Relaxed structures: Pm-3m KMgF3(100) on R-3m RbHoSe2(11-20)

7 cells of KMgF3(100) on 2 of RbHoSe2(11-20), with [021] along [2-201]; the film is strained by +4.8% and −0.2% in the plane and −1.0% along its normal. The learned potential PET-MAD placed the film on the substrate, for up to three pairs of terminations. DFT then relaxed up to 6 Å on each side of the interface, with the rest of the substrate held and the rest of the film rigid, and the same atoms of each slab alone.

The interface (105 F, 18 Ho, 35 K, 35 Mg, 18 Rb and 36 Se atoms), relaxed in r2SCAN+rVV10:
247
Lattice="-4.8222 7.8986 0 -9.6445 -7.8986 0 0 0 51.2" pbc="T T F"
Rb -9.642 -7.897 6.883
Rb -7.231 0.002 6.883
Se -7.059 -5.413 7.136
Se -9.811 -2.488 7.134
Se -4.648 2.485 7.136
Se -7.4 5.41 7.134
Ho -12.052 -3.947 7.633
Ho -4.819 -3.947 7.633
Ho -8.437 -3.95 9.167
Rb -10.847 -0.002 9.201
Rb -3.614 -0.002 9.201
Ho -6.026 3.949 9.167
Se -10.786 -5.602 9.386
Se -6.09 -2.296 9.384
Se -8.375 2.296 9.386
Se -3.679 5.603 9.384
Se -7.227 -5.491 11.414
Se -9.649 -2.409 11.415
Se -4.816 2.407 11.414
Se -7.238 5.49 11.415
Ho -4.822 -3.948 11.5
Rb -14.463 -0.002 11.48
Rb -7.23 -0.002 11.48
Ho -2.411 3.95 11.5
Se -10.85 -5.501 13.542
Ho -8.439 -3.949 13.542
Se -6.028 -2.397 13.542
Rb -10.85 0 13.542
Rb -3.617 0 13.542
Se -8.439 2.397 13.542
Ho -6.028 3.949 13.542
Se -3.617 5.501 13.542
Se -7.233 -5.501 15.631
Ho -4.822 -3.949 15.631
Se -9.645 -2.397 15.631
Rb -7.233 0 15.631
Rb 0 0 15.631
Se -4.822 2.397 15.631
Ho -2.411 3.949 15.631
Se -7.233 5.501 15.631
Se -10.85 -5.501 17.719
Ho -8.439 -3.949 17.719
Se -6.028 -2.397 17.719
Rb -10.85 0 17.719
Rb -3.617 0 17.719
Se -8.439 2.397 17.719
Ho -6.028 3.949 17.719
Se -3.617 5.501 17.719
Se -7.207 -5.524 19.792
Ho -12.043 -3.957 19.801
Ho -4.824 -3.939 19.753
Se -9.605 -2.457 19.843
Rb -7.23 0.003 19.766
Se -4.84 2.442 19.819
Se -7.249 5.515 19.798
Rb -4.801 7.856 19.795
Se -10.84 -5.591 21.82
Se -8.385 2.401 21.828
Se -6.11 -2.36 21.877
Rb -10.801 -0.112 21.916
Ho -8.4 -4.079 21.991
Rb -3.753 0.082 21.957
Ho -6.012 4.019 21.96
Se -3.558 5.442 21.961
Ho -9.588 3.988 23.705
Se -7.375 5.636 23.869
Rb -4.839 7.848 23.86
Se -6.926 -5.606 23.956
Se -9.713 -2.659 24.039
Rb -7.669 -0.065 23.967
Se -4.908 2.459 24.041
Ho -2.371 3.695 23.967
F -1.761 2.014 25.221
F -9.269 3.822 25.91
F -3.296 4.846 25.953
Mg -3.107 -1.982 26.472
F -7.579 -1.568 26.52
F -13.778 -0.122 26.523
F -8.264 1.132 26.499
Mg -4.924 3.519 26.451
Mg -8.686 -3.283 26.602
F -4.883 -1.01 26.568
Mg -10.326 2.248 26.55
Mg -12.043 -1.197 26.688
F -2.066 -0.351 26.719
Mg -0.836 1.159 26.691
Mg -6.554 0.081 26.818
F -11.107 0.496 26.765
F -6.392 4.672 26.823
F -9.618 -5.026 26.878
F -6.992 -4.385 26.873
F -10.442 -2.238 26.955
F -5.58 1.753 27.003
F -4.359 3.594 28.417
F -3.305 -2.189 28.502
F -9.992 2.349 28.519
K -7.957 -6.109 28.631
F -8.627 -3.198 28.629
K -5.955 -2.737 28.558
F -12.321 -1.217 28.596
K -9.337 -0.499 28.561
K -3.839 0.59 28.608
F -1.119 1.223 28.603
K -7.402 2.895 28.555
K -5.305 6.285 28.627
K -11.354 -3.902 28.665
F -6.656 -0.049 28.686
F -6.95 -4.462 30.547
Mg -3.2 -2.193 30.516
Mg -12.144 -1.079 30.549
F -2.138 -0.511 30.517
F -11.101 0.619 30.479
F -5.581 1.781 30.473
Mg -10.06 2.321 30.526
F -2.836 2.314 30.529
Mg -4.544 3.462 30.488
F -9.034 4.015 30.538
F -6.284 4.572 30.468
F -9.71 -5.003 30.553
Mg -8.669 -3.297 30.556
F -10.422 -2.182 30.558
F -7.644 -1.619 30.642
F -4.882 -1.043 30.574
F -13.861 0.075 30.556
Mg -6.62 0.07 30.59
F -8.341 1.209 30.557
Mg -1.102 1.198 30.563
F -3.536 5.135 30.606
K -7.998 -6.138 32.507
K -11.443 -3.881 32.507
F -8.687 -3.317 32.507
K -5.931 -2.752 32.507
F -3.176 -2.188 32.507
F -12.132 -1.06 32.507
K -9.376 -0.496 32.507
F -6.62 0.068 32.507
K -3.865 0.633 32.507
F -1.109 1.197 32.507
F -10.065 2.325 32.507
K -7.309 2.889 32.507
F -4.554 3.454 32.507
K -5.243 6.275 32.507
F -9.72 -5.009 34.462
F -6.965 -4.445 34.462
Mg -8.687 -3.317 34.462
F -10.409 -2.188 34.462
Mg -3.176 -2.188 34.462
F -7.654 -1.624 34.462
Mg -12.132 -1.06 34.462
F -4.898 -1.06 34.462
F -2.143 -0.496 34.462
F -13.854 0.068 34.462
Mg -6.62 0.068 34.462
F -11.098 0.633 34.462
F -8.343 1.197 34.462
Mg -1.109 1.197 34.462
F -5.587 1.761 34.462
Mg -10.065 2.325 34.462
F -2.832 2.325 34.462
Mg -4.554 3.454 34.462
F -9.032 4.018 34.462
F -6.276 4.582 34.462
F -3.52 5.146 34.462
K -7.998 -6.138 36.417
K -11.443 -3.881 36.417
F -8.687 -3.317 36.417
K -5.931 -2.752 36.417
F -3.176 -2.188 36.417
F -12.132 -1.06 36.417
K -9.376 -0.496 36.417
F -6.62 0.068 36.417
K -3.865 0.633 36.417
F -1.109 1.197 36.417
F -10.065 2.325 36.417
K -7.309 2.889 36.417
F -4.554 3.454 36.417
K -5.243 6.275 36.417
F -9.72 -5.009 38.372
F -6.965 -4.445 38.372
Mg -8.687 -3.317 38.372
F -10.409 -2.188 38.372
Mg -3.176 -2.188 38.372
F -7.654 -1.624 38.372
Mg -12.132 -1.06 38.372
F -4.898 -1.06 38.372
F -2.143 -0.496 38.372
F -13.854 0.068 38.372
Mg -6.62 0.068 38.372
F -11.098 0.633 38.372
F -8.343 1.197 38.372
Mg -1.109 1.197 38.372
F -5.587 1.761 38.372
Mg -10.065 2.325 38.372
F -2.832 2.325 38.372
Mg -4.554 3.454 38.372
F -9.032 4.018 38.372
F -6.276 4.582 38.372
F -3.52 5.146 38.372
K -8.001 -6.139 40.317
K -11.445 -3.882 40.317
F -8.689 -3.314 40.335
K -5.934 -2.754 40.317
F -3.178 -2.186 40.335
F -12.133 -1.057 40.335
K -9.379 -0.497 40.317
F -6.622 0.071 40.335
K -3.868 0.631 40.317
F -1.111 1.199 40.335
F -10.067 2.328 40.335
K -7.312 2.888 40.317
F -4.556 3.456 40.335
K -5.245 6.273 40.317
F -9.721 -5.008 42.284
F -6.965 -4.442 42.287
Mg -8.689 -3.315 42.307
F -10.41 -2.186 42.287
Mg -3.178 -2.187 42.307
F -7.654 -1.622 42.284
Mg -12.133 -1.058 42.307
F -4.899 -1.057 42.287
F -2.143 -0.494 42.284
F -13.854 0.071 42.287
Mg -6.622 0.07 42.307
F -11.099 0.634 42.284
F -8.343 1.199 42.287
Mg -1.111 1.198 42.307
F -5.587 1.763 42.284
Mg -10.066 2.327 42.307
F -2.832 2.328 42.287
Mg -4.555 3.455 42.307
F -9.032 4.019 42.284
F -6.276 4.585 42.287
F -3.521 5.148 42.284
K -7.998 -6.134 44.158
K -11.442 -3.877 44.158
K -5.931 -2.749 44.158
K -9.376 -0.492 44.158
K -3.864 0.636 44.158
K -7.309 2.893 44.158
K -5.242 6.278 44.158
F -8.69 -3.312 44.26
F -3.179 -2.183 44.26
F -12.135 -1.055 44.26
F -6.624 0.073 44.26
F -1.113 1.202 44.26
F -10.068 2.33 44.26
F -4.557 3.459 44.26

The strained slab of Pm-3m KMgF3(100) alone (105 F, 35 K and 35 Mg atoms), relaxed in r2SCAN+rVV10:
175
Lattice="-4.8222 7.8986 0 -9.6445 -7.8986 0 0 0 32" pbc="T T F"
F -9.706 -5.018 7.136
F -7.642 -1.632 7.131
F -2.131 -0.506 7.134
F -11.085 0.625 7.131
F -5.573 1.753 7.13
F -9.018 4.009 7.135
F -3.508 5.139 7.137
F -6.951 -4.455 7.207
F -10.395 -2.198 7.207
F -4.885 -1.07 7.207
F -13.84 0.06 7.207
F -8.329 1.187 7.208
F -2.817 2.315 7.207
F -6.263 4.571 7.206
Mg -8.672 -3.325 7.278
Mg -3.162 -2.198 7.279
Mg -12.118 -1.068 7.278
Mg -6.606 0.06 7.276
Mg -1.095 1.187 7.277
Mg -10.05 2.317 7.278
Mg -4.541 3.447 7.278
K -7.985 -6.14 9.138
K -11.425 -3.893 9.136
K -5.917 -2.76 9.14
K -9.362 -0.506 9.134
K -3.85 0.623 9.134
K -7.295 2.879 9.138
K -5.231 6.268 9.143
F -8.672 -3.324 9.199
F -3.162 -2.199 9.199
F -12.116 -1.07 9.199
F -6.606 0.058 9.198
F -1.097 1.187 9.199
F -10.051 2.315 9.199
F -4.54 3.442 9.199
F -9.707 -5.019 11.149
F -6.95 -4.457 11.151
Mg -8.671 -3.327 11.16
F -10.394 -2.2 11.151
Mg -3.16 -2.2 11.16
F -7.638 -1.635 11.152
Mg -12.115 -1.071 11.16
F -4.883 -1.072 11.151
F -2.127 -0.507 11.151
F -13.839 0.057 11.151
Mg -6.604 0.058 11.159
F -11.084 0.622 11.152
F -8.327 1.185 11.151
Mg -1.094 1.186 11.16
F -5.573 1.75 11.151
Mg -10.049 2.313 11.16
F -2.816 2.313 11.151
Mg -4.538 3.442 11.16
F -9.018 4.007 11.151
F -6.261 4.57 11.151
F -3.507 5.136 11.15
K -7.983 -6.149 13.116
K -11.427 -3.893 13.116
F -8.672 -3.329 13.116
K -5.916 -2.764 13.116
F -3.161 -2.2 13.116
F -12.116 -1.072 13.116
K -9.361 -0.507 13.116
F -6.605 0.057 13.116
K -3.85 0.621 13.116
F -1.094 1.185 13.116
F -10.05 2.313 13.116
K -7.294 2.878 13.116
F -4.538 3.442 13.116
K -5.227 6.263 13.116
F -9.705 -5.021 15.071
F -6.95 -4.457 15.071
Mg -8.672 -3.329 15.071
F -10.394 -2.2 15.071
Mg -3.161 -2.2 15.071
F -7.638 -1.636 15.071
Mg -12.116 -1.072 15.071
F -4.883 -1.072 15.071
F -2.127 -0.508 15.071
F -13.838 0.057 15.071
Mg -6.605 0.057 15.071
F -11.083 0.621 15.071
F -8.327 1.185 15.071
Mg -1.094 1.185 15.071
F -5.572 1.749 15.071
Mg -10.05 2.313 15.071
F -2.816 2.313 15.071
Mg -4.538 3.442 15.071
F -9.016 4.006 15.071
F -6.261 4.57 15.071
F -3.505 5.134 15.071
K -7.983 -6.149 17.026
K -11.427 -3.893 17.026
F -8.672 -3.329 17.026
K -5.916 -2.764 17.026
F -3.161 -2.2 17.026
F -12.116 -1.072 17.026
K -9.361 -0.507 17.026
F -6.605 0.057 17.026
K -3.85 0.621 17.026
F -1.094 1.185 17.026
F -10.05 2.313 17.026
K -7.294 2.878 17.026
F -4.538 3.442 17.026
K -5.227 6.263 17.026
F -9.705 -5.021 18.981
F -6.95 -4.457 18.981
Mg -8.672 -3.329 18.981
F -10.394 -2.2 18.981
Mg -3.161 -2.2 18.981
F -7.638 -1.636 18.981
Mg -12.116 -1.072 18.981
F -4.883 -1.072 18.981
F -2.127 -0.508 18.981
F -13.838 0.057 18.981
Mg -6.605 0.057 18.981
F -11.083 0.621 18.981
F -8.327 1.185 18.981
Mg -1.094 1.185 18.981
F -5.572 1.749 18.981
Mg -10.05 2.313 18.981
F -2.816 2.313 18.981
Mg -4.538 3.442 18.981
F -9.016 4.006 18.981
F -6.261 4.57 18.981
F -3.505 5.134 18.981
K -7.986 -6.151 20.927
K -11.43 -3.894 20.927
F -8.674 -3.326 20.945
K -5.919 -2.766 20.927
F -3.163 -2.198 20.945
F -12.118 -1.069 20.945
K -9.363 -0.509 20.927
F -6.607 0.059 20.945
K -3.852 0.619 20.927
F -1.096 1.188 20.945
F -10.052 2.316 20.945
K -7.297 2.876 20.927
F -4.54 3.444 20.945
K -5.23 6.261 20.927
F -9.706 -5.019 22.894
F -6.95 -4.454 22.897
Mg -8.673 -3.327 22.916
F -10.394 -2.198 22.897
Mg -3.162 -2.199 22.916
F -7.639 -1.634 22.894
Mg -12.118 -1.07 22.916
F -4.883 -1.069 22.897
F -2.128 -0.506 22.894
F -13.839 0.059 22.897
Mg -6.607 0.058 22.916
F -11.083 0.622 22.894
F -8.328 1.188 22.897
Mg -1.096 1.186 22.916
F -5.572 1.751 22.894
Mg -10.051 2.315 22.916
F -2.817 2.316 22.897
Mg -4.54 3.443 22.916
F -9.017 4.008 22.894
F -6.261 4.573 22.897
F -3.505 5.136 22.894
K -7.982 -6.146 24.768
K -11.427 -3.889 24.768
K -5.916 -2.761 24.768
K -9.36 -0.504 24.768
K -3.849 0.624 24.768
K -7.294 2.881 24.768
K -5.227 6.266 24.768
F -8.675 -3.323 24.87
F -3.164 -2.195 24.87
F -12.12 -1.067 24.87
F -6.608 0.062 24.87
F -1.097 1.19 24.87
F -10.053 2.318 24.87
F -4.542 3.447 24.87

The interface (105 F, 18 Ho, 35 K, 35 Mg, 18 Rb and 36 Se atoms), relaxed in r2SCAN+rVV10:
247
Lattice="-4.8222 7.8986 0 -9.6445 -7.8986 0 0 0 51.2" pbc="T T F"
Rb -9.642 -7.897 6.744
Rb -7.231 0.002 6.744
Se -7.059 -5.413 6.997
Se -9.811 -2.488 6.995
Se -4.648 2.485 6.997
Se -7.4 5.41 6.995
Ho -12.052 -3.947 7.493
Ho -4.819 -3.947 7.493
Ho -8.437 -3.95 9.028
Ho -6.026 3.949 9.028
Rb -10.847 -0.002 9.062
Rb -3.614 -0.002 9.062
Se -10.786 -5.602 9.247
Se -6.09 -2.296 9.245
Se -8.375 2.296 9.247
Se -3.679 5.603 9.245
Se -7.227 -5.491 11.275
Se -9.649 -2.409 11.275
Rb -14.463 -0.002 11.341
Rb -7.23 -0.002 11.341
Se -4.816 2.407 11.275
Se -7.238 5.49 11.275
Ho -4.822 -3.948 11.361
Ho -2.411 3.95 11.361
Se -10.85 -5.501 13.403
Ho -8.439 -3.949 13.403
Se -6.028 -2.397 13.403
Rb -10.85 0 13.403
Rb -3.617 0 13.403
Se -8.439 2.397 13.403
Ho -6.028 3.949 13.403
Se -3.617 5.501 13.403
Se -7.233 -5.501 15.491
Ho -4.822 -3.949 15.491
Se -9.645 -2.397 15.491
Rb -7.233 0 15.491
Rb 0 0 15.491
Se -4.822 2.397 15.491
Ho -2.411 3.949 15.491
Se -7.233 5.501 15.491
Se -10.85 -5.501 17.579
Ho -8.439 -3.949 17.579
Se -6.028 -2.397 17.579
Rb -10.85 0 17.579
Rb -3.617 0 17.579
Se -8.439 2.397 17.579
Ho -6.028 3.949 17.579
Se -3.617 5.501 17.579
Ho -4.823 -3.929 19.63
Se -4.822 2.419 19.637
Ho -2.412 3.929 19.626
Se -7.239 5.484 19.636
Se -7.23 -5.465 19.674
Se -9.645 -2.433 19.669
Rb -7.261 0.051 19.664
Rb -4.79 7.846 19.653
Se -10.741 -5.657 21.747
Rb -10.836 -0.002 21.719
Rb -3.614 -0.003 21.701
Se -6.131 -2.247 21.766
Se -8.476 2.456 21.786
Ho -6.029 3.963 21.833
Se -3.574 5.443 21.774
Ho -8.44 -3.945 21.855
Ho -2.362 3.701 23.645
Ho -4.869 -3.724 23.66
Se -4.77 2.323 23.698
Se -7.29 5.588 23.726
Se -7.036 -5.468 23.809
Se -9.851 -2.434 23.799
Rb -14.084 -0.136 23.935
Rb -7.503 0.2 23.986
F -11.655 -4.589 25.794
F -5.213 -3.426 25.827
K -8.499 -4.018 26.343
K -11.835 -1.849 26.645
K -9.94 1.377 26.585
F -8.916 -1.112 26.715
F -12.784 0.634 26.669
F -7.171 1.803 26.705
K -4.435 2.54 26.743
K -7.56 4.894 26.73
F -4.891 5.599 26.746
K -6.206 -0.782 26.811
F -3.627 -0.21 26.79
K -1.029 0.227 26.816
F -6.724 -5.278 28.411
F -9.544 -5.797 28.514
F -10.166 -3.058 28.45
F -7.341 -2.547 28.549
Mg -9.101 -1.336 28.599
F -10.861 -0.216 28.64
Mg -12.622 0.908 28.566
F -2.569 1.523 28.634
Mg -7.102 2.004 28.626
F -8.841 3.16 28.579
F -6.028 3.712 28.619
F -3.22 4.281 28.624
Mg -11.205 -4.703 28.695
Mg -5.672 -3.644 28.682
F -4.66 -1.973 28.654
F -1.898 -1.349 28.747
Mg -3.624 -0.226 28.68
F -5.351 0.887 28.739
Mg -4.96 5.426 28.651
F -13.633 -0.764 28.848
F -8.084 0.32 28.864
F -11.161 -4.703 30.615
K -8.44 -4.174 30.586
F -5.713 -3.663 30.609
K -11.887 -1.886 30.607
F -9.148 -1.46 30.585
K -6.383 -0.787 30.633
F -3.62 -0.218 30.623
K -0.858 0.34 30.632
F -12.57 1.02 30.572
K -9.825 1.449 30.602
F -7.083 2.102 30.611
K -4.34 2.607 30.614
K -7.729 4.831 30.611
F -4.984 5.349 30.618
F -9.477 -5.866 32.57
F -6.721 -5.302 32.57
Mg -11.199 -4.738 32.57
Mg -5.688 -3.609 32.57
F -10.166 -3.045 32.57
F -7.41 -2.481 32.57
F -4.654 -1.917 32.57
Mg -9.132 -1.353 32.57
F -1.899 -1.353 32.57
F -13.61 -0.789 32.57
F -10.854 -0.224 32.57
Mg -3.621 -0.224 32.57
F -8.099 0.34 32.57
Mg -12.577 0.904 32.57
F -5.343 0.904 32.57
F -2.588 1.468 32.57
Mg -7.066 2.032 32.57
F -8.788 3.161 32.57
F -6.032 3.725 32.57
F -3.277 4.289 32.57
Mg -4.999 5.417 32.57
F -11.199 -4.738 34.525
K -8.443 -4.174 34.525
F -5.688 -3.609 34.525
K -11.888 -1.917 34.525
F -9.132 -1.353 34.525
K -6.377 -0.789 34.525
F -3.621 -0.224 34.525
K -0.866 0.34 34.525
F -12.577 0.904 34.525
K -9.821 1.468 34.525
F -7.066 2.032 34.525
K -4.31 2.596 34.525
K -7.755 4.853 34.525
F -4.999 5.417 34.525
F -9.477 -5.866 36.479
F -6.721 -5.302 36.479
Mg -11.199 -4.738 36.479
Mg -5.688 -3.609 36.479
F -10.166 -3.045 36.479
F -7.41 -2.481 36.479
F -4.654 -1.917 36.479
Mg -9.132 -1.353 36.479
F -1.899 -1.353 36.479
F -13.61 -0.789 36.479
F -10.854 -0.224 36.479
Mg -3.621 -0.224 36.479
F -8.099 0.34 36.479
Mg -12.577 0.904 36.479
F -5.343 0.904 36.479
F -2.588 1.468 36.479
Mg -7.066 2.032 36.479
F -8.788 3.161 36.479
F -6.032 3.725 36.479
F -3.277 4.289 36.479
Mg -4.999 5.417 36.479
F -11.199 -4.738 38.434
K -8.443 -4.174 38.434
F -5.688 -3.609 38.434
K -11.888 -1.917 38.434
F -9.132 -1.353 38.434
K -6.377 -0.789 38.434
F -3.621 -0.224 38.434
K -0.866 0.34 38.434
F -12.577 0.904 38.434
K -9.821 1.468 38.434
F -7.066 2.032 38.434
K -4.31 2.596 38.434
K -7.755 4.853 38.434
F -4.999 5.417 38.434
F -9.477 -5.867 40.399
F -6.724 -5.302 40.4
Mg -11.197 -4.737 40.391
Mg -5.686 -3.609 40.391
F -10.168 -3.045 40.4
F -7.411 -2.482 40.399
F -4.657 -1.916 40.4
Mg -9.131 -1.352 40.391
F -1.899 -1.354 40.399
F -13.613 -0.788 40.4
F -10.855 -0.225 40.399
Mg -3.619 -0.224 40.391
F -8.101 0.34 40.4
Mg -12.575 0.905 40.391
F -5.344 0.903 40.399
F -2.59 1.469 40.4
Mg -7.064 2.033 40.391
F -8.788 3.16 40.399
F -6.035 3.725 40.4
F -3.277 4.288 40.399
Mg -4.997 5.418 40.391
F -11.198 -4.738 42.352
K -8.446 -4.172 42.409
F -5.687 -3.609 42.352
K -11.89 -1.915 42.409
F -9.132 -1.353 42.352
K -6.379 -0.787 42.409
F -3.62 -0.224 42.352
K -0.868 0.341 42.409
F -12.576 0.904 42.352
K -9.824 1.47 42.409
F -7.065 2.032 42.352
K -4.312 2.598 42.409
K -7.757 4.855 42.409
F -4.998 5.418 42.352
F -9.479 -5.863 44.333
Mg -11.202 -4.736 44.273
Mg -5.691 -3.608 44.273
F -7.412 -2.478 44.333
Mg -9.135 -1.351 44.273
F -1.901 -1.349 44.333
F -10.857 -0.221 44.333
Mg -3.624 -0.223 44.273
Mg -12.58 0.905 44.273
F -5.346 0.907 44.333
Mg -7.069 2.034 44.273
F -8.79 3.164 44.333
F -3.279 4.292 44.333
Mg -5.002 5.419 44.273
F -6.728 -5.301 44.421
F -10.172 -3.044 44.421
F -4.661 -1.916 44.421
F -13.617 -0.787 44.421
F -8.105 0.341 44.421
F -2.594 1.469 44.421
F -6.039 3.726 44.421

The strained slab of Pm-3m KMgF3(100) alone (105 F, 35 K and 35 Mg atoms), relaxed in r2SCAN+rVV10:
175
Lattice="-4.8222 7.8986 0 -9.6445 -7.8986 0 0 0 32" pbc="T T F"
F -11.197 -4.737 7.131
F -5.686 -3.609 7.131
F -9.13 -1.352 7.131
F -3.619 -0.224 7.131
F -12.575 0.904 7.131
F -7.064 2.033 7.131
F -4.997 5.418 7.131
K -8.44 -4.173 7.232
K -11.885 -1.917 7.232
K -6.374 -0.788 7.232
K -0.863 0.34 7.232
K -9.818 1.468 7.232
K -4.307 2.597 7.232
K -7.752 4.853 7.232
F -9.474 -5.867 9.106
F -6.719 -5.302 9.11
Mg -11.196 -4.738 9.08
Mg -5.685 -3.61 9.08
F -10.163 -3.046 9.11
F -7.408 -2.481 9.106
F -4.652 -1.917 9.11
Mg -9.13 -1.353 9.08
F -1.897 -1.353 9.106
F -13.607 -0.789 9.11
F -10.852 -0.225 9.106
Mg -3.619 -0.225 9.08
F -8.096 0.34 9.11
Mg -12.574 0.904 9.08
F -5.341 0.904 9.106
F -2.585 1.468 9.11
Mg -7.063 2.032 9.08
F -8.785 3.16 9.106
F -6.03 3.725 9.11
F -3.274 4.289 9.106
Mg -4.996 5.417 9.08
F -11.196 -4.739 11.056
K -8.441 -4.174 11.072
F -5.685 -3.61 11.056
K -11.885 -1.918 11.072
F -9.13 -1.353 11.056
K -6.374 -0.789 11.072
F -3.618 -0.225 11.056
K -0.863 0.339 11.072
F -12.574 0.903 11.056
K -9.818 1.468 11.072
F -7.063 2.032 11.056
K -4.307 2.596 11.072
K -7.752 4.853 11.072
F -4.996 5.417 11.056
F -9.473 -5.868 13.019
F -6.718 -5.303 13.019
Mg -11.196 -4.739 13.019
Mg -5.684 -3.611 13.019
F -10.162 -3.047 13.019
F -7.407 -2.482 13.019
F -4.651 -1.918 13.019
Mg -9.129 -1.354 13.019
F -1.896 -1.354 13.019
F -13.607 -0.79 13.019
F -10.851 -0.226 13.019
Mg -3.618 -0.226 13.019
F -8.095 0.338 13.019
Mg -12.573 0.903 13.019
F -5.34 0.903 13.019
F -2.584 1.467 13.019
Mg -7.062 2.031 13.019
F -8.784 3.159 13.019
F -6.029 3.724 13.019
F -3.273 4.288 13.019
Mg -4.996 5.416 13.019
F -11.196 -4.739 14.974
K -8.44 -4.175 14.974
F -5.684 -3.611 14.974
K -11.884 -1.918 14.974
F -9.129 -1.354 14.974
K -6.373 -0.79 14.974
F -3.618 -0.226 14.974
K -0.862 0.339 14.974
F -12.573 0.903 14.974
K -9.818 1.467 14.974
F -7.062 2.031 14.974
K -4.307 2.595 14.974
K -7.751 4.852 14.974
F -4.996 5.416 14.974
F -9.473 -5.868 16.929
F -6.718 -5.303 16.929
Mg -11.196 -4.739 16.929
Mg -5.684 -3.611 16.929
F -10.162 -3.047 16.929
F -7.407 -2.482 16.929
F -4.651 -1.918 16.929
Mg -9.129 -1.354 16.929
F -1.896 -1.354 16.929
F -13.607 -0.79 16.929
F -10.851 -0.226 16.929
Mg -3.618 -0.226 16.929
F -8.095 0.338 16.929
Mg -12.573 0.903 16.929
F -5.34 0.903 16.929
F -2.584 1.467 16.929
Mg -7.062 2.031 16.929
F -8.784 3.159 16.929
F -6.029 3.724 16.929
F -3.273 4.288 16.929
Mg -4.996 5.416 16.929
F -11.196 -4.739 18.884
K -8.44 -4.175 18.884
F -5.684 -3.611 18.884
K -11.884 -1.918 18.884
F -9.129 -1.354 18.884
K -6.373 -0.79 18.884
F -3.618 -0.226 18.884
K -0.862 0.339 18.884
F -12.573 0.903 18.884
K -9.818 1.467 18.884
F -7.062 2.031 18.884
K -4.307 2.595 18.884
K -7.751 4.852 18.884
F -4.996 5.416 18.884
F -9.474 -5.869 20.849
F -6.72 -5.303 20.85
Mg -11.194 -4.738 20.841
Mg -5.683 -3.61 20.841
F -10.165 -3.046 20.85
F -7.407 -2.483 20.849
F -4.654 -1.918 20.85
Mg -9.127 -1.353 20.841
F -1.896 -1.355 20.849
F -13.609 -0.789 20.85
F -10.852 -0.227 20.849
Mg -3.616 -0.225 20.841
F -8.098 0.339 20.85
Mg -12.572 0.903 20.841
F -5.34 0.902 20.849
F -2.587 1.467 20.85
Mg -7.061 2.032 20.841
F -8.785 3.158 20.849
F -6.031 3.724 20.85
F -3.274 4.287 20.849
Mg -4.994 5.417 20.841
F -11.195 -4.739 22.801
F -5.684 -3.611 22.801
F -9.128 -1.354 22.801
F -3.617 -0.226 22.801
F -12.573 0.903 22.801
F -7.061 2.031 22.801
F -4.995 5.416 22.801
K -8.443 -4.173 22.859
K -11.887 -1.917 22.859
K -6.376 -0.788 22.859
K -0.865 0.34 22.859
K -9.82 1.468 22.859
K -4.309 2.597 22.859
K -7.754 4.854 22.859
Mg -11.198 -4.738 24.723
Mg -5.687 -3.609 24.723
Mg -9.132 -1.353 24.723
Mg -3.621 -0.224 24.723
Mg -12.576 0.904 24.723
Mg -7.065 2.033 24.723
Mg -4.998 5.418 24.723
F -9.476 -5.864 24.782
F -7.409 -2.479 24.782
F -1.898 -1.351 24.782
F -10.853 -0.222 24.782
F -5.342 0.906 24.782
F -8.787 3.163 24.782
F -3.276 4.291 24.782
F -6.724 -5.302 24.871
F -10.169 -3.045 24.871
F -4.657 -1.917 24.871
F -13.613 -0.789 24.871
F -8.102 0.34 24.871
F -2.591 1.468 24.871
F -6.035 3.725 24.871
